Relaxed surfaces of HfP4Ni4 (P4/mmm)

Miller indices refer to the conventional cell with roughly a = 3.7 Å, c = 9.2 Å. A slab's termination, or an adsorbate's site, needn't be the most stable one. Unless it was free, the lattice is the bulk crystal's, which may come from another functional.

A (102) slab (3 Hf, 12 Ni and 12 P atoms), relaxed in RPBE:
27
Lattice="3.7432 0 0 0 11.9997 0 0 0 23.765" pbc="T T F"
Ni 1.872 1.621 7.852
P 0 2.639 8.152
P 1.872 11.393 8.377
Ni 0 0.492 9.064
Ni 0 6.713 9.107
P 1.872 7.708 9.167
Hf 0 9.623 9.331
P 0 4.441 9.378
Ni 1.872 5.453 10.112
Ni 1.872 11.4 10.678
P 0 0.405 11.32
P 1.872 9.22 11.352
Ni 0 4.363 11.616
Hf 0 7.329 11.883
Ni 0 10.295 12.149
P 0 2.253 12.445
P 1.872 5.438 12.413
Ni 1.872 3.258 13.088
Ni 1.872 9.205 13.653
Hf 0 5.035 14.434
P 0 10.217 14.387
P 1.872 6.95 14.598
Ni 0 2.166 14.702
Ni 0 7.945 14.658
P 1.872 3.265 15.388
P 0 0.019 15.613
Ni 1.872 1.037 15.913

A (102) slab with CO2H added as an adsorbate (1 C, 1 H, 6 Hf, 24 Ni, 2 O and 24 P atoms), relaxed in RPBE with the first 30 atoms held:
58
Lattice="7.4864 0 0 0 11.9997 0 0 0 23.765" pbc="T T F"
Ni 1.872 1.621 6.602
Ni 5.615 1.621 6.602
P 0 2.639 6.902
P 3.743 2.639 6.902
P 1.872 11.393 7.127
P 5.615 11.393 7.127
Ni 0 0.492 7.814
Ni 3.743 0.492 7.814
Ni 0 6.713 7.857
Ni 3.743 6.713 7.857
P 1.872 7.708 7.917
P 5.615 7.708 7.917
P 0 4.441 8.128
P 3.743 4.441 8.128
Hf 0 9.623 8.081
Hf 3.743 9.623 8.081
Ni 1.872 5.453 8.862
Ni 5.615 5.453 8.862
Ni 1.872 11.4 9.428
Ni 5.615 11.4 9.428
P 0 0.405 10.07
P 3.743 0.405 10.07
P 1.872 9.22 10.102
P 5.615 9.22 10.102
Ni 0 4.363 10.366
Ni 3.743 4.363 10.366
Hf 0 7.329 10.633
Hf 3.743 7.329 10.633
Ni 0 10.295 10.899
Ni 3.743 10.295 10.899
P 1.865 5.381 11.145
P 5.621 5.381 11.145
P 0 2.241 11.217
P 3.743 2.25 11.193
Ni 1.862 3.246 11.869
Ni 5.624 3.245 11.869
Ni 1.843 9.224 12.396
Ni 5.644 9.223 12.396
P 1.865 6.964 12.993
P 5.622 6.965 12.993
P 3.744 10.192 13.144
Hf 3.744 5.014 13.157
P 0 10.223 13.173
Ni 3.743 7.938 13.33
Ni 3.744 2.143 13.442
Hf 0 5.049 13.428
Ni 0 2.196 13.496
Ni 0 7.961 13.638
P 1.908 3.253 14.158
P 5.579 3.253 14.159
P 0.001 0.03 14.38
P 3.744 0.006 14.366
Ni 1.879 1.029 14.671
Ni 5.608 1.029 14.672
C 0.001 7.148 15.372
O 0.002 5.876 15.472
H 7.485 8.746 16.368
O 0 7.788 16.558

A (102) slab with CO2H added as an adsorbate (1 C, 1 H, 6 Hf, 24 Ni, 2 O and 24 P atoms), relaxed in RPBE with the first 30 atoms held:
58
Lattice="7.4864 0 0 0 11.9997 0 0 0 23.765" pbc="T T F"
Ni 1.872 1.621 6.602
Ni 5.615 1.621 6.602
P 0 2.639 6.902
P 3.743 2.639 6.902
P 1.872 11.393 7.127
P 5.615 11.393 7.127
Ni 0 0.492 7.814
Ni 3.743 0.492 7.814
Ni 0 6.713 7.857
Ni 3.743 6.713 7.857
P 1.872 7.708 7.917
P 5.615 7.708 7.917
P 0 4.441 8.128
P 3.743 4.441 8.128
Hf 0 9.623 8.081
Hf 3.743 9.623 8.081
Ni 1.872 5.453 8.862
Ni 5.615 5.453 8.862
Ni 1.872 11.4 9.428
Ni 5.615 11.4 9.428
P 0 0.405 10.07
P 3.743 0.405 10.07
P 1.872 9.22 10.102
P 5.615 9.22 10.102
Ni 0 4.363 10.366
Ni 3.743 4.363 10.366
Hf 0 7.329 10.633
Hf 3.743 7.329 10.633
Ni 0 10.295 10.899
Ni 3.743 10.295 10.899
P 0.023 2.246 11.19
P 3.732 2.251 11.197
P 1.865 5.425 11.162
P 5.618 5.447 11.177
Ni 5.623 3.228 11.84
Ni 1.873 3.276 11.884
Ni 1.886 9.222 12.402
Ni 5.622 9.207 12.388
P 1.891 6.928 13.108
P 0.011 10.208 13.127
P 3.76 10.22 13.137
Hf 3.84 5.068 13.155
Hf 7.399 5.079 13.322
Ni 0.042 2.17 13.45
Ni 0.014 7.95 13.376
Ni 3.747 7.963 13.41
Ni 3.791 2.168 13.467
P 5.615 7.012 13.64
P 5.642 3.233 14.127
P 1.942 3.176 14.197
P 0.021 11.992 14.347
P 3.81 11.99 14.397
Ni 1.911 0.957 14.593
Ni 5.669 1.029 14.674
O 0.522 5.046 15.509
C 1.493 4.249 15.641
H 2.808 3.528 16.805
O 2.121 4.223 16.833

A (102) slab (6 Hf, 24 Ni and 24 P atoms), relaxed in RPBE with the first 30 atoms held:
54
Lattice="7.4864 0 0 0 11.9997 0 0 0 23.765" pbc="T T F"
Ni 1.872 1.621 6.602
Ni 5.615 1.621 6.602
P 0 2.639 6.902
P 3.743 2.639 6.902
P 1.872 11.393 7.127
P 5.615 11.393 7.127
Ni 0 0.492 7.814
Ni 3.743 0.492 7.814
Ni 0 6.713 7.857
Ni 3.743 6.713 7.857
P 1.872 7.708 7.917
P 5.615 7.708 7.917
P 0 4.441 8.128
P 3.743 4.441 8.128
Hf 0 9.623 8.081
Hf 3.743 9.623 8.081
Ni 1.872 5.453 8.862
Ni 5.615 5.453 8.862
Ni 1.872 11.4 9.428
Ni 5.615 11.4 9.428
P 0 0.405 10.07
P 3.743 0.405 10.07
P 1.872 9.22 10.102
P 5.615 9.22 10.102
Ni 0 4.363 10.366
Ni 3.743 4.363 10.366
Hf 0 7.329 10.633
Hf 3.743 7.329 10.633
Ni 0 10.295 10.899
Ni 3.743 10.295 10.899
P 0 2.252 11.195
P 3.743 2.252 11.195
P 1.872 5.436 11.163
P 5.615 5.436 11.164
Ni 1.872 3.257 11.839
Ni 5.615 3.257 11.839
Ni 1.872 9.205 12.404
Ni 5.615 9.205 12.403
P 0 10.218 13.137
P 3.744 10.217 13.137
Hf 0 5.038 13.184
Hf 3.744 5.038 13.185
P 1.872 6.951 13.355
P 5.615 6.951 13.355
Ni 0 7.946 13.408
Ni 3.743 7.945 13.408
Ni 0 2.168 13.452
Ni 3.744 2.168 13.451
P 1.872 3.266 14.138
P 5.615 3.265 14.138
P 0.001 0.021 14.365
P 3.744 0.021 14.364
Ni 1.872 1.038 14.662
Ni 5.615 1.037 14.663

A (102) slab with CO2H added as an adsorbate (1 C, 1 H, 6 Hf, 24 Ni, 2 O and 24 P atoms), relaxed in RPBE with the first 30 atoms held:
58
Lattice="7.4864 0 0 0 11.9997 0 0 0 23.765" pbc="T T F"
Ni 1.872 1.621 6.602
Ni 5.615 1.621 6.602
P 0 2.639 6.902
P 3.743 2.639 6.902
P 1.872 11.393 7.127
P 5.615 11.393 7.127
Ni 0 0.492 7.814
Ni 3.743 0.492 7.814
Ni 0 6.713 7.857
Ni 3.743 6.713 7.857
P 1.872 7.708 7.917
P 5.615 7.708 7.917
P 0 4.441 8.128
P 3.743 4.441 8.128
Hf 0 9.623 8.081
Hf 3.743 9.623 8.081
Ni 1.872 5.453 8.862
Ni 5.615 5.453 8.862
Ni 1.872 11.4 9.428
Ni 5.615 11.4 9.428
P 0 0.405 10.07
P 3.743 0.405 10.07
P 1.872 9.22 10.102
P 5.615 9.22 10.102
Ni 0 4.363 10.366
Ni 3.743 4.363 10.366
Hf 0 7.329 10.633
Hf 3.743 7.329 10.633
Ni 0 10.295 10.899
Ni 3.743 10.295 10.899
P 1.872 5.374 11.146
P 3.775 2.245 11.187
P 7.454 2.245 11.187
P 5.615 5.441 11.219
Ni 1.872 3.223 11.775
Ni 5.615 3.293 11.882
Ni 5.615 9.23 12.382
Ni 1.872 9.266 12.396
P 1.872 6.956 12.944
P 3.753 10.219 13.136
P 7.476 10.219 13.136
Ni 0.003 7.957 13.33
Ni 3.74 7.957 13.33
Ni 3.784 2.083 13.449
Ni 7.445 2.083 13.449
Hf 0.065 5.013 13.434
Hf 3.678 5.013 13.434
P 5.615 6.938 13.386
P 1.872 3.04 14
P 5.615 3.209 14.169
P 3.773 11.947 14.441
P 7.457 11.947 14.441
Ni 1.872 0.917 14.631
Ni 5.615 0.999 14.746
O 0.726 5.45 15.504
O 3.017 5.45 15.504
C 1.872 5.571 16.054
H 1.872 5.809 17.133

A (102) slab with CO2H added as an adsorbate (1 C, 1 H, 6 Hf, 24 Ni, 2 O and 24 P atoms), relaxed in RPBE with the first 30 atoms held:
58
Lattice="7.4864 0 0 0 11.9997 0 0 0 23.765" pbc="T T F"
Ni 1.872 1.621 6.602
Ni 5.615 1.621 6.602
P 0 2.639 6.902
P 3.743 2.639 6.902
P 1.872 11.393 7.127
P 5.615 11.393 7.127
Ni 0 0.492 7.814
Ni 3.743 0.492 7.814
Ni 0 6.713 7.857
Ni 3.743 6.713 7.857
P 1.872 7.708 7.917
P 5.615 7.708 7.917
P 0 4.441 8.128
P 3.743 4.441 8.128
Hf 0 9.623 8.081
Hf 3.743 9.623 8.081
Ni 1.872 5.453 8.862
Ni 5.615 5.453 8.862
Ni 1.872 11.4 9.428
Ni 5.615 11.4 9.428
P 0 0.405 10.07
P 3.743 0.405 10.07
P 1.872 9.22 10.102
P 5.615 9.22 10.102
Ni 0 4.363 10.366
Ni 3.743 4.363 10.366
Hf 0 7.329 10.633
Hf 3.743 7.329 10.633
Ni 0 10.295 10.899
Ni 3.743 10.295 10.899
P 0 2.242 11.206
P 3.744 2.253 11.179
P 1.86 5.395 11.165
P 5.626 5.394 11.163
Ni 1.863 3.242 11.848
Ni 5.623 3.241 11.851
Ni 1.86 9.204 12.388
Ni 5.627 9.203 12.389
P 1.862 6.936 13.054
P 5.626 6.932 13.06
P 0.001 10.211 13.133
P 3.744 10.177 13.141
Hf 3.744 4.988 13.164
Ni 3.744 7.916 13.344
Ni 3.748 2.094 13.422
Ni 0.001 2.162 13.481
Hf 0.004 5.013 13.453
Ni 0 7.974 13.58
P 1.921 3.198 14.132
P 5.572 3.206 14.137
P 0.001 11.989 14.373
P 3.747 11.968 14.391
Ni 1.877 0.992 14.664
Ni 5.614 0.997 14.668
O 0.02 5.558 15.519
O 0.012 7.829 15.646
C 0.023 6.682 16.152
H 0.036 6.603 17.255
